Relaxed point defects in TlInTe2 (I4/mcm)

Each is one defect in a periodic cell, named by the atoms that it adds and removes. Nearby atoms may have rearranged, and its site needn't be the most stable one. Unless it was free, the lattice is the bulk crystal's, which may come from another functional.

One Te vacancy (In12Te23Tl12, charge +2), relaxed in r2SCAN+rVV10:
47
Lattice="-8.5245 -8.5245 0 -8.5245 8.5245 0 -4.2622 4.2622 -10.8306" pbc="T T T"
Te -14.512 -1.721 -10.823
Te -15.455 2.713 -10.77
Te -6.989 2.703 -10.788
Te -11.262 10.071 -10.814
In -17.038 4.315 -9.058
In -8.528 4.309 -9.056
Tl -8.449 -0.042 -9.047
Tl -4.19 4.142 -8.999
Tl -12.809 4.395 -9.017
In -12.797 8.499 -9.034
Tl -8.675 8.618 -9.028
In -13.451 -0.661 -8.53
Te -5.811 1.579 -7.288
Te -15.455 5.877 -7.284
Te -11.2 -1.494 -7.168
Te -14.269 1.622 -7.225
Te -18.524 2.787 -7.202
Te -10.018 2.774 -7.224
Te -6.978 5.845 -7.248
Te -11.211 7.034 -7.194
In -4.277 0.063 -5.47
In -16.917 4.346 -5.468
Tl -12.653 -4.13 -5.42
Tl -8.416 0.147 -5.431
Tl -16.928 0.152 -5.416
In -12.675 0.157 -5.361
In -8.481 4.258 -5.386
Tl -12.632 4.404 -5.446
Te -10.053 -2.704 -3.673
Te -14.243 -1.482 -3.667
Te -5.748 -1.5 -3.66
Te -10.031 5.843 -3.651
Te -2.696 1.548 -3.575
Te -15.433 2.773 -3.597
Te -6.931 2.757 -3.568
Te -11.172 1.603 -3.508
In -9.22 -4.961 -2.309
Tl -8.538 0.048 -1.862
In -12.728 -0.025 -1.772
In -4.231 -0.038 -1.799
Tl -12.682 4.239 -1.821
In -8.532 4.288 -1.816
Tl -4.406 4.342 -1.796
Tl -8.409 8.372 -1.813
Te -5.831 1.509 -0.07
Te -14.331 1.555 -0.059
Te -10.059 2.717 -0.029

One Te vacancy (In12Te23Tl12), relaxed in r2SCAN+rVV10:
47
Lattice="-8.5245 -8.5245 0 -8.5245 8.5245 0 -4.2622 4.2622 -10.8306" pbc="T T T"
Te -15.512 2.749 -10.768
Te -7.03 2.673 -10.808
Te -11.235 10.089 -10.827
In -12.755 0.037 -9.362
Tl -16.995 -0.045 -9.032
Tl -8.407 -0.026 -8.993
In -17.074 4.303 -8.99
In -8.526 4.291 -9.043
Tl -4.322 4.323 -9.028
Tl -12.814 4.412 -9.004
In -12.759 8.545 -9.038
Te -11.284 -1.482 -7.402
Te -14.241 1.573 -7.427
Te -5.835 1.536 -7.27
Te -10.078 2.71 -7.287
Te -18.578 2.759 -7.173
Te -7.001 5.779 -7.201
Te -11.268 6.987 -7.194
Te -15.535 5.78 -7.137
In -12.771 0.043 -5.553
Tl -12.695 -4.187 -5.4
Tl -8.602 -0.068 -5.409
Tl -17.048 0.046 -5.424
In -4.328 0.004 -5.422
Tl -12.769 4.239 -5.412
In -8.527 4.194 -5.442
In -8.53 -4.292 -5.288
Te -14.29 -1.499 -3.719
Te -10.072 5.78 -3.672
Te -5.833 -1.57 -3.616
Te -11.25 1.509 -3.637
Te -2.757 1.503 -3.625
Te -6.983 2.711 -3.583
Te -10.03 -2.798 -3.441
Te -15.51 2.751 -3.449
Tl -12.737 -4.291 -1.788
In -12.777 -0.052 -1.836
In -4.266 -0.059 -1.825
Tl -17.074 0.066 -1.799
Tl -8.564 0.074 -1.832
Tl -12.697 4.21 -1.838
In -8.494 4.322 -1.826
In -8.364 -4.143 -1.45
Te -14.303 1.539 -0.057
Te -5.841 1.481 -0.058
Te -10.246 -5.97 -0.014
Te -10.044 2.748 -0.035

One Te vacancy (In12Te23Tl12, charge -2), relaxed in r2SCAN+rVV10:
47
Lattice="-8.5245 -8.5245 0 -8.5245 8.5245 0 -4.2622 4.2622 -10.8306" pbc="T T T"
Te -15.522 2.738 -10.793
Te -7.014 2.706 -10.792
In -12.155 0.44 -9.269
Tl -12.929 -3.882 -9.079
Tl -16.754 -0.114 -9.046
Tl -8.46 -0.071 -8.95
In -17.096 4.27 -9.01
Tl -12.838 4.322 -8.965
In -8.583 4.252 -9.027
In -12.725 8.541 -9.042
Te -14.35 1.525 -7.307
Te -5.836 1.52 -7.305
Te -10.126 2.655 -7.287
Te -11.262 -1.621 -7.171
Te -18.611 2.701 -7.245
Te -15.55 5.744 -7.167
Te -7.067 5.718 -7.157
Te -11.256 6.96 -7.217
Tl -12.733 -4.29 -5.474
In -4.376 -0.065 -5.458
In -12.855 -0.026 -5.523
Tl -8.757 -0.202 -5.384
Tl -16.985 0.126 -5.418
Tl -12.974 4.019 -5.389
In -8.6 4.102 -5.393
In -8.583 -4.351 -5.338
Te -10.17 -2.743 -3.707
Te -14.371 -1.539 -3.657
Te -10.116 5.741 -3.657
Te -5.863 -1.614 -3.606
Te -11.286 1.477 -3.631
Te -2.81 1.476 -3.644
Te -7.037 2.647 -3.535
Te -15.552 2.731 -3.516
Tl -12.573 -4.334 -1.793
In -12.819 -0.07 -1.836
Tl -8.493 -0.102 -1.814
In -4.285 -0.085 -1.822
Tl -17.143 0.295 -1.784
Tl -12.698 4.208 -1.813
In -8.51 4.324 -1.813
In -8.129 -3.622 -1.601
Te -5.843 1.473 -0.059
Te -9.906 -5.595 -0.032
Te -14.297 1.56 -0.047
Te -10.039 2.731 -0.015
Te -6.978 5.823 -0.011

One Te vacancy (In12Te23Tl12, charge -1, atomic moments summing to 0.6 μB), relaxed in r2SCAN+rVV10:
47
Lattice="-8.5245 -8.5245 0 -8.5245 8.5245 0 -4.2622 4.2622 -10.8306" pbc="T T T"
Te -15.511 2.742 -10.783
Te -7.02 2.685 -10.795
In -12.518 0.206 -9.291
Tl -12.884 -4.089 -9.057
Tl -16.897 -0.075 -9.043
Tl -8.432 -0.04 -8.962
In -17.079 4.29 -9.007
In -8.553 4.275 -9.034
Tl -12.823 4.373 -8.993
In -12.75 8.543 -9.036
Te -5.844 1.53 -7.288
Te -14.312 1.565 -7.33
Te -10.1 2.688 -7.287
Te -11.275 -1.558 -7.239
Te -18.597 2.727 -7.226
Te -15.534 5.766 -7.164
Te -7.023 5.751 -7.187
Te -11.27 6.978 -7.199
In -12.819 0.021 -5.512
Tl -12.676 -4.192 -5.433
Tl -8.713 -0.181 -5.389
In -4.356 -0.014 -5.435
Tl -17.018 0.082 -5.433
Tl -12.855 4.144 -5.401
In -8.55 4.157 -5.419
In -8.545 -4.33 -5.333
Te -14.335 -1.523 -3.675
Te -10.085 5.769 -3.665
Te -10.104 -2.771 -3.615
Te -5.843 -1.59 -3.602
Te -11.259 1.5 -3.617
Te -2.777 1.491 -3.63
Te -7.012 2.678 -3.557
Te -15.512 2.721 -3.528
Tl -12.671 -4.319 -1.801
In -12.796 -0.06 -1.832
In -4.266 -0.07 -1.818
Tl -8.521 -0.012 -1.832
Tl -17.103 0.168 -1.804
Tl -12.723 4.209 -1.832
In -8.505 4.321 -1.819
In -8.211 -3.872 -1.534
Te -5.839 1.485 -0.056
Te -14.302 1.553 -0.051
Te -10.071 -5.785 -0.031
Te -10.047 2.741 -0.024
Te -6.98 5.822 -0.001

One Te vacancy (In12Te23Tl12, charge +1, atomic moments summing to 0.6 μB), relaxed in r2SCAN+rVV10:
47
Lattice="-8.5245 -8.5245 0 -8.5245 8.5245 0 -4.2622 4.2622 -10.8306" pbc="T T T"
Te -15.473 2.699 -10.772
Te -6.984 2.722 -10.786
Te -11.25 10.071 -10.796
Tl -8.454 0.007 -9.063
In -17.045 4.317 -9.07
Tl -12.8 4.374 -9.055
Tl -4.225 4.168 -8.994
In -8.508 4.334 -9.039
In -12.796 8.492 -9.025
Tl -8.651 8.586 -9.025
In -13.492 -0.646 -8.489
Te -5.849 1.559 -7.316
Te -15.452 5.875 -7.304
Te -11.171 -1.468 -7.158
Te -14.268 1.676 -7.152
Te -18.533 2.791 -7.214
Te -10.037 2.778 -7.248
Te -6.971 5.841 -7.192
Te -11.232 6.987 -7.218
In -4.296 0.045 -5.46
In -16.925 4.358 -5.48
Tl -12.624 -4.098 -5.421
Tl -8.427 0.101 -5.442
Tl -16.924 0.165 -5.432
In -12.663 0.155 -5.355
In -8.496 4.242 -5.378
Tl -12.665 4.398 -5.443
Te -10.025 -2.689 -3.661
Te -14.246 -1.486 -3.664
Te -15.415 2.76 -3.658
Te -5.78 -1.517 -3.596
Te -2.684 1.57 -3.624
Te -10.032 5.839 -3.621
Te -11.162 1.595 -3.492
Te -6.942 2.743 -3.546
In -9.203 -4.994 -2.333
Tl -8.511 0.033 -1.87
Tl -12.698 4.245 -1.853
In -12.738 -0.03 -1.771
In -4.206 -0.009 -1.813
In -8.523 4.291 -1.799
Tl -4.376 4.294 -1.804
Tl -8.435 8.375 -1.826
Te -5.809 1.525 -0.06
Te -14.338 1.558 -0.065
Te -10.218 -5.964 -0.003
Te -10.063 2.719 -0.026
